Relaxed point defects in CSiN4Zr4 (R3m)

Each is one defect in a periodic cell, named by the atoms that it adds and removes. Nearby atoms may have rearranged, and its site needn't be the most stable one. Unless it was free, the lattice is the bulk crystal's, which may come from another functional.

Cu in place of one Zr atom (C14CuN56Si14Zr55), relaxed in r2SCAN:
140
Lattice="-7.9901 -2.7678 0 6.3921 -5.5357 0 1.598 0.9226 26.6634" pbc="T T T"
C 3.197 -5.502 0.016
C -4.823 -2.783 0.016
C -1.569 -2.785 0.016
C 1.598 -2.768 0.01
Si -1.598 -6.458 0.621
Si 1.639 -6.484 0.622
Si -3.194 -3.642 0.622
Si -1.641 -0.945 0.622
Si -6.405 -3.694 0.653
Si 0.009 -3.699 0.653
Si 3.199 -3.678 0.653
C -1.598 -6.458 2.501
C 1.601 -6.459 2.508
C -6.405 -3.693 2.525
C -3.196 -3.687 2.508
C 0.009 -3.7 2.525
C 3.2 -3.678 2.525
C -1.601 -0.925 2.509
Si 0.002 -7.379 3.121
Si -4.792 -4.606 3.129
Si -1.601 -4.613 3.122
Si 1.603 -4.618 3.129
Si 4.795 -4.616 3.122
Si -3.196 -1.845 3.128
Si -0.007 -1.847 3.129
N -0.001 -7.379 4.854
N -4.795 -4.608 4.861
N -1.599 -4.615 4.854
N 1.603 -4.615 4.861
N 4.796 -4.613 4.854
N -3.196 -1.846 4.859
N -0.004 -1.848 4.861
Zr -3.196 -5.535 6.043
Zr 0 -5.535 6.043
Zr 3.198 -5.536 6.045
Zr -4.795 -2.766 6.045
Zr -1.599 -2.769 6.045
Zr 1.598 -2.768 6.046
Zr 0 0 6.043
N -1.598 -6.458 7.314
N 1.598 -6.457 7.315
N -3.197 -3.691 7.315
N 0 -3.691 7.315
N 3.197 -3.69 7.315
N -1.597 -0.923 7.315
N 1.598 -0.922 7.315
Zr 0 -7.381 8.726
Zr -4.794 -4.613 8.726
Zr -1.598 -4.613 8.726
Zr 1.598 -4.613 8.726
Zr 4.794 -4.613 8.726
Zr -3.196 -1.845 8.726
Zr 0 -1.845 8.726
N -1.598 -6.458 10.163
N 1.598 -6.458 10.163
N -3.196 -3.69 10.163
N 0 -3.69 10.163
N 3.196 -3.69 10.163
N -1.598 -0.923 10.163
N 1.598 -0.922 10.163
Zr -3.196 -5.536 11.449
Zr 0 -5.536 11.449
Zr -4.794 -2.768 11.449
Zr 1.598 -2.768 11.449
Zr 3.197 -5.536 11.45
Zr -1.598 -2.767 11.45
Zr 0 0 11.45
N 0 -7.38 12.724
N -1.598 -4.614 12.724
N 1.597 -4.613 12.724
N 4.794 -4.612 12.725
N -3.196 -1.846 12.725
N 0.001 -1.846 12.725
N 3.196 -1.845 12.725
Zr -1.599 -6.459 14.147
Zr 1.598 -6.459 14.147
Zr -3.196 -3.691 14.147
Zr 0 -3.69 14.147
Zr 3.195 -3.691 14.147
Zr -1.598 -0.923 14.146
Zr 1.598 -0.923 14.147
N -0.002 -7.382 15.572
N -1.598 -4.612 15.572
N 1.599 -4.614 15.572
N 4.794 -4.613 15.573
N -3.197 -1.846 15.573
N 0 -1.845 15.573
N 3.196 -1.845 15.572
Zr 0 -5.536 16.862
Zr 3.197 -5.535 16.867
Zr -4.794 -2.768 16.866
Zr -1.599 -2.768 16.867
Zr 1.598 -2.768 16.866
Zr 4.794 -2.768 16.866
Zr 0 -0.001 16.867
N -1.597 -6.456 18.143
N 1.595 -6.458 18.143
N -3.195 -3.69 18.139
N 0.002 -3.693 18.143
N 3.196 -3.691 18.139
N -1.598 -0.923 18.141
N 1.597 -0.922 18.139
Zr -0.006 -7.379 19.563
Zr -1.593 -4.609 19.563
Zr 1.599 -4.619 19.563
Zr 4.795 -4.615 19.564
Zr -3.195 -1.844 19.564
Zr -0.002 -1.845 19.564
Zr 3.196 -1.845 19.555
N -1.602 -6.458 20.99
N 1.6 -6.462 20.99
N -3.197 -3.674 20.978
N 0.002 -3.687 20.99
N 3.211 -3.698 20.978
N -1.598 -0.923 20.983
N 1.584 -0.932 20.978
Zr 0 -5.535 22.296
Zr 3.205 -5.54 22.296
Zr -4.825 -2.776 22.26
Zr -1.599 -2.758 22.296
Zr 1.62 -2.791 22.26
Zr 4.803 -2.737 22.26
Zr -0.008 -0.006 22.296
N 4.797 -4.563 23.536
N -3.241 -1.868 23.536
N 0.041 -1.873 23.536
N -0.017 -7.391 23.582
N -1.598 -4.594 23.583
N 1.615 -4.623 23.583
N 3.196 -1.845 23.573
Cu -1.597 -0.922 24.524
Zr 1.596 -6.502 24.946
Zr -3.212 -3.668 24.949
Zr 0.038 -3.672 24.945
Zr 3.222 -3.688 24.949
Zr 6.356 -3.667 24.945
Zr 1.586 -0.947 24.949
C -1.594 -4.588 26.652
C 1.618 -4.629 26.652
C 1.574 0.914 26.652

Cu in place of one Si atom (C14CuN56Si13Zr56), relaxed in r2SCAN:
140
Lattice="-7.9901 -2.7678 0 6.3921 -5.5357 0 1.598 0.9226 26.6634" pbc="T T T"
Si -1.584 -6.485 0.625
Si 1.618 -6.433 0.625
Si -6.399 -3.656 0.629
Si -3.16 -3.698 0.628
Si -0.028 -3.686 0.625
Si 3.174 -3.715 0.628
Cu -1.595 -0.921 0.571
C -1.594 -6.463 2.503
C 1.605 -6.453 2.504
C -6.39 -3.683 2.505
C -3.188 -3.692 2.505
C -0.004 -3.687 2.504
C 3.193 -3.693 2.505
C -1.596 -0.921 2.593
Si 0.007 -7.378 3.109
Si 4.795 -4.655 3.101
Si -4.792 -4.612 3.105
Si -1.597 -4.617 3.109
Si 1.596 -4.608 3.109
Si -3.156 -1.824 3.101
Si -0.034 -1.821 3.101
N -4.792 -4.612 4.848
N 0.002 -7.377 4.851
N -1.594 -4.614 4.851
N 1.598 -4.613 4.851
N 4.795 -4.595 4.863
N -3.207 -1.853 4.863
N 0.017 -1.852 4.863
Zr -3.194 -5.535 6.029
Zr 0.003 -5.534 6.031
Zr 3.201 -5.536 6.024
Zr -4.791 -2.766 6.029
Zr -1.595 -2.764 6.024
Zr 1.6 -2.766 6.029
Zr 0 0 6.023
N -1.596 -6.457 7.31
N 1.599 -6.457 7.311
N -3.194 -3.688 7.312
N 0.003 -3.69 7.311
N 3.2 -3.69 7.312
N -1.596 -0.922 7.308
N 1.598 -0.923 7.311
Zr 0.001 -7.38 8.725
Zr -4.792 -4.612 8.726
Zr -1.596 -4.611 8.725
Zr 1.601 -4.612 8.725
Zr 4.796 -4.612 8.725
Zr -3.195 -1.844 8.725
Zr 0.002 -1.844 8.725
N -1.596 -6.457 10.164
N 1.599 -6.457 10.164
N -3.194 -3.69 10.164
N 0.002 -3.69 10.164
N 3.198 -3.69 10.164
N -1.596 -0.922 10.163
N 1.599 -0.922 10.164
Zr -3.194 -5.535 11.447
Zr 0.001 -5.535 11.447
Zr 3.198 -5.535 11.447
Zr -4.792 -2.767 11.447
Zr -1.597 -2.767 11.447
Zr 1.599 -2.767 11.447
Zr 0.001 0.001 11.447
N 0.002 -7.38 12.724
N -1.596 -4.612 12.724
N 1.6 -4.612 12.724
N 4.796 -4.612 12.725
N -3.194 -1.844 12.725
N 0.002 -1.844 12.725
N 3.198 -1.844 12.724
Zr -1.597 -6.458 14.148
Zr 1.599 -6.458 14.148
Zr -3.195 -3.69 14.149
Zr 0.001 -3.69 14.148
Zr 3.198 -3.69 14.148
Zr -1.596 -0.922 14.148
Zr 1.6 -0.921 14.148
N 0.003 -7.379 15.578
N -1.597 -4.612 15.577
N 1.6 -4.612 15.577
N 4.795 -4.612 15.578
N -3.194 -1.844 15.578
N 0.002 -1.845 15.578
N 3.198 -1.844 15.578
Zr 0.002 -5.534 16.875
Zr 3.197 -5.535 16.875
Zr -4.791 -2.767 16.877
Zr -1.597 -2.768 16.877
Zr 1.6 -2.768 16.875
Zr 4.796 -2.765 16.877
Zr 0.002 0.001 16.87
N -1.596 -6.46 18.146
N 1.599 -6.457 18.146
N -3.195 -3.69 18.147
N 0.002 -3.689 18.146
N 3.197 -3.69 18.146
N -1.594 -0.92 18.146
N 1.597 -0.92 18.146
Zr 0.002 -7.378 19.566
Zr -1.596 -4.61 19.565
Zr 1.6 -4.612 19.567
Zr 4.794 -4.612 19.566
Zr -3.196 -1.845 19.565
Zr 0.003 -1.846 19.566
Zr 3.199 -1.845 19.565
N -1.597 -6.455 20.991
N 1.597 -6.458 20.992
N -3.195 -3.69 20.994
N 0.003 -3.687 20.992
N 3.199 -3.692 20.992
N -1.599 -0.924 20.991
N 1.602 -0.923 20.991
Zr -0.003 -5.536 22.31
Zr 3.201 -5.538 22.31
Zr -4.797 -2.772 22.309
Zr -1.599 -2.76 22.309
Zr 1.6 -2.762 22.31
Zr 4.802 -2.769 22.309
Zr 0.002 0.001 22.281
N -0.003 -7.384 23.567
N -1.607 -4.612 23.567
N 1.599 -4.612 23.555
N 4.801 -4.614 23.568
N -3.19 -1.854 23.567
N 0 -1.838 23.568
N 3.203 -1.835 23.567
Zr 1.633 -6.451 24.936
Zr -0.009 -3.722 24.936
Zr 3.174 -3.664 24.936
Zr -3.195 -3.69 24.954
Zr 6.387 -3.727 25.001
Zr -1.561 -0.908 25
Zr 1.57 -0.898 25
C 0.14 -7.301 26.544
C 4.659 -4.532 26.543
C 0.002 -2.003 26.543
C -1.612 -4.637 26.645
C 1.601 -4.612 26.635
C -3.163 -1.846 26.645
C 3.185 -1.817 26.645

Cu in place of one C atom (C13CuN56Si14Zr56), relaxed in r2SCAN:
140
Lattice="-7.9901 -2.7678 0 6.3921 -5.5357 0 1.598 0.9226 26.6634" pbc="T T T"
Cu 0.002 0.001 0.087
Si 1.56 -6.446 0.637
Si -1.606 -6.233 0.616
Si -6.191 -3.793 0.616
Si -3.194 -3.69 0.646
Si 0.031 -3.661 0.637
Si 3.207 -3.729 0.637
Si -1.786 -1.042 0.616
C 1.585 -6.458 2.509
C -1.599 -6.428 2.513
C -6.364 -3.702 2.513
C -3.194 -3.69 2.523
C 0.008 -3.677 2.51
C 3.205 -3.702 2.51
C -1.621 -0.939 2.513
Si -0.003 -7.38 3.108
Si -4.78 -4.623 3.138
Si -1.594 -4.596 3.138
Si 1.599 -4.612 3.124
Si 4.797 -4.616 3.108
Si -3.21 -1.85 3.138
Si 0.004 -1.841 3.108
N -0.002 -7.382 4.844
N 4.799 -4.614 4.844
N 0.002 -1.84 4.844
N -4.788 -4.62 4.864
N -1.593 -4.604 4.864
N 1.599 -4.612 4.852
N -3.203 -1.845 4.865
Zr -3.191 -5.536 6.046
Zr 0.003 -5.536 6.042
Zr 3.199 -5.533 6.042
Zr -4.795 -2.768 6.045
Zr -1.596 -2.764 6.045
Zr 1.598 -2.767 6.042
Zr 0.002 0.001 6.033
N -1.594 -6.459 7.311
N 1.6 -6.457 7.311
N -3.194 -3.689 7.312
N 0.002 -3.69 7.311
N 3.198 -3.689 7.311
N -1.596 -0.919 7.311
N 1.598 -0.922 7.311
Zr 0.001 -7.38 8.722
Zr -4.792 -4.612 8.723
Zr -1.596 -4.612 8.723
Zr 1.6 -4.612 8.722
Zr 4.797 -4.612 8.722
Zr -3.195 -1.844 8.723
Zr 0.002 -1.843 8.722
N -1.596 -6.457 10.16
N 1.599 -6.457 10.16
N -3.194 -3.689 10.161
N 0.002 -3.689 10.16
N 3.198 -3.69 10.16
N -1.596 -0.921 10.16
N 1.6 -0.922 10.16
Zr -3.194 -5.534 11.447
Zr 0.002 -5.535 11.448
Zr 3.198 -5.535 11.447
Zr -4.792 -2.767 11.448
Zr -1.596 -2.767 11.447
Zr 1.6 -2.767 11.447
Zr 0.002 0.001 11.448
N 0.002 -7.38 12.72
N -1.597 -4.612 12.721
N 1.6 -4.612 12.721
N 4.796 -4.612 12.721
N -3.194 -1.844 12.721
N 0.002 -1.844 12.721
N 3.198 -1.844 12.721
Zr -1.597 -6.457 14.143
Zr 1.599 -6.457 14.143
Zr -3.194 -3.69 14.142
Zr 0.002 -3.689 14.142
Zr 3.198 -3.69 14.143
Zr -1.597 -0.922 14.142
Zr 1.6 -0.922 14.143
N 0.002 -7.38 15.572
N -1.596 -4.612 15.57
N 1.6 -4.612 15.571
N 4.796 -4.612 15.571
N -3.195 -1.845 15.57
N 0.001 -1.844 15.57
N 3.198 -1.844 15.571
Zr 0.002 -5.534 16.866
Zr 3.198 -5.535 16.865
Zr -4.792 -2.767 16.866
Zr -1.596 -2.767 16.864
Zr 1.599 -2.766 16.865
Zr 4.797 -2.767 16.865
Zr 0.001 0.001 16.866
N -1.597 -6.457 18.136
N 1.601 -6.456 18.135
N -3.194 -3.69 18.137
N 0.003 -3.689 18.137
N 3.198 -3.689 18.135
N -1.597 -0.921 18.137
N 1.6 -0.922 18.136
Zr 0.002 -7.38 19.56
Zr -1.592 -4.613 19.556
Zr 1.6 -4.612 19.558
Zr 4.797 -4.613 19.558
Zr -3.197 -1.847 19.556
Zr 0.001 -1.84 19.556
Zr 3.199 -1.843 19.558
N -1.592 -6.46 20.988
N 1.595 -6.459 20.988
N -3.201 -3.691 20.981
N 0.007 -3.695 20.981
N 3.198 -3.689 20.98
N -1.594 -0.915 20.981
N 1.601 -0.916 20.988
Zr -0.001 -5.543 22.3
Zr 3.199 -5.537 22.28
Zr -4.798 -2.76 22.3
Zr -1.595 -2.767 22.267
Zr 1.597 -2.766 22.279
Zr 4.798 -2.764 22.279
Zr 0.011 0.003 22.3
N -1.591 -4.601 23.549
N -3.187 -1.854 23.549
N -0.01 -1.845 23.549
N 0.002 -7.38 23.587
N 1.596 -4.596 23.551
N 4.785 -4.624 23.552
N 3.214 -1.848 23.551
Zr -3.175 -3.694 24.923
Zr -0.003 -3.671 24.923
Zr 3.198 -3.69 24.946
Zr -1.61 -0.936 24.923
Zr 1.636 -6.428 24.988
Zr 6.349 -3.673 24.987
Zr 1.607 -0.969 24.986
C 4.704 -4.637 26.646
C -1.656 -4.543 26.644
C 1.624 -4.52 26.647
C -0.028 -1.931 26.643
C 3.265 -1.91 26.646
C -3.104 -1.827 26.644

Cu in place of one N atom (C14CuN55Si14Zr56), relaxed in r2SCAN:
140
Lattice="-7.9901 -2.7678 0 6.3921 -5.5357 0 1.598 0.9226 26.6634" pbc="T T T"
C 1.585 -2.773 -0.002
Si -1.605 -6.459 0.603
Si 1.573 -6.461 0.579
Si -6.398 -3.694 0.598
Si -3.207 -3.712 0.577
Si -0.008 -3.701 0.605
Si 3.178 -3.697 0.601
Si -1.607 -0.928 0.564
C -1.56 -0.901 2.423
C 1.543 -6.462 2.469
C -1.6 -6.44 2.495
C -6.386 -3.693 2.487
C -3.217 -3.736 2.466
C 0.004 -3.706 2.495
C 3.177 -3.693 2.49
Si -3.297 -1.904 2.92
Si -0.029 -7.392 3.117
Si -4.811 -4.626 3.11
Si -1.596 -4.604 3.128
Si 1.597 -4.627 3.128
Si 4.791 -4.547 3.061
Si 0.055 -1.88 3.06
Cu -1.971 -1.137 4.399
N 0.007 -7.398 4.848
N -4.801 -4.596 4.842
N 4.769 -4.643 4.817
N -0.041 -1.852 4.816
N -1.613 -4.605 4.86
N 1.601 -4.629 4.861
Zr -0.001 -5.558 6.043
Zr -3.198 -5.541 6.044
Zr 1.576 -2.763 6.04
Zr -4.85 -2.801 6.09
Zr -0.014 0.002 6.097
Zr 3.143 -5.461 6.21
Zr -1.564 -2.853 6.208
N -1.605 -6.462 7.33
N 1.572 -6.464 7.342
N -3.216 -3.72 7.335
N 3.183 -3.661 7.35
N 1.618 -0.913 7.327
N 0.014 -3.706 7.355
N -1.591 -0.92 7.384
Zr 0 -7.375 8.74
Zr -4.791 -4.615 8.739
Zr -1.603 -4.628 8.749
Zr -3.198 -1.846 8.748
Zr 1.585 -4.607 8.753
Zr 4.801 -4.614 8.754
Zr 0.007 -1.837 8.754
N -1.599 -6.462 10.169
N 1.6 -6.457 10.172
N -3.199 -3.691 10.172
N -0.007 -3.687 10.174
N 3.193 -3.693 10.174
N -1.598 -0.926 10.179
N 1.602 -0.922 10.172
Zr -3.198 -5.536 11.48
Zr -0.002 -5.538 11.48
Zr 3.192 -5.536 11.485
Zr -4.795 -2.77 11.48
Zr -1.599 -2.769 11.484
Zr 1.597 -2.767 11.485
Zr -0.001 0.001 11.482
N -0.001 -7.382 12.747
N -1.601 -4.615 12.747
N 1.595 -4.615 12.748
N 4.791 -4.615 12.748
N -3.199 -1.847 12.746
N -0.003 -1.846 12.749
N 3.195 -1.846 12.748
Zr -1.602 -6.46 14.161
Zr 1.594 -6.461 14.161
Zr -3.2 -3.693 14.161
Zr -0.004 -3.693 14.161
Zr 3.192 -3.693 14.161
Zr -1.602 -0.925 14.161
Zr 1.594 -0.925 14.161
N -0.005 -7.384 15.579
N -1.603 -4.616 15.579
N 1.593 -4.615 15.58
N 4.789 -4.616 15.579
N -3.2 -1.848 15.579
N -0.004 -1.848 15.58
N 3.191 -1.848 15.58
Zr -0.005 -5.539 16.871
Zr 3.191 -5.539 16.871
Zr -4.8 -2.771 16.871
Zr -1.603 -2.771 16.871
Zr 1.593 -2.771 16.872
Zr 4.789 -2.771 16.871
Zr -0.005 -0.003 16.871
N -1.604 -6.462 18.146
N 1.593 -6.462 18.146
N -3.202 -3.694 18.146
N -0.006 -3.694 18.146
N 3.191 -3.694 18.146
N -1.604 -0.926 18.146
N 1.593 -0.926 18.146
Zr -0.006 -7.384 19.565
Zr -1.604 -4.617 19.565
Zr 1.592 -4.617 19.565
Zr 4.788 -4.617 19.564
Zr -3.202 -1.849 19.565
Zr -0.006 -1.849 19.565
Zr 3.19 -1.849 19.565
N -1.605 -6.462 20.984
N 1.59 -6.463 20.984
N -3.203 -3.695 20.984
N -0.007 -3.694 20.984
N 3.189 -3.695 20.983
N -1.605 -0.927 20.984
N 1.591 -0.927 20.984
Zr -0.008 -5.54 22.265
Zr 3.187 -5.54 22.264
Zr -4.802 -2.773 22.265
Zr -1.606 -2.773 22.264
Zr 1.59 -2.773 22.266
Zr 4.786 -2.773 22.266
Zr -0.008 -0.005 22.263
N 1.59 -4.618 23.55
N -0.01 -7.387 23.55
N -1.607 -4.618 23.551
N 4.785 -4.62 23.551
N -3.204 -1.851 23.551
N 3.188 -1.85 23.551
N -0.009 -1.849 23.551
Zr 1.588 -6.465 24.938
Zr -3.206 -3.697 24.939
Zr -0.009 -3.696 24.938
Zr 3.186 -3.695 24.938
Zr 6.383 -3.696 24.94
Zr -1.608 -0.929 24.94
Zr 1.59 -0.929 24.941
C 1.581 -4.614 26.65
C -0.001 -7.379 26.655
C -1.61 -4.631 26.655
C 4.776 -4.617 26.659
C -3.206 -1.852 26.656
C -0.007 -1.859 26.66
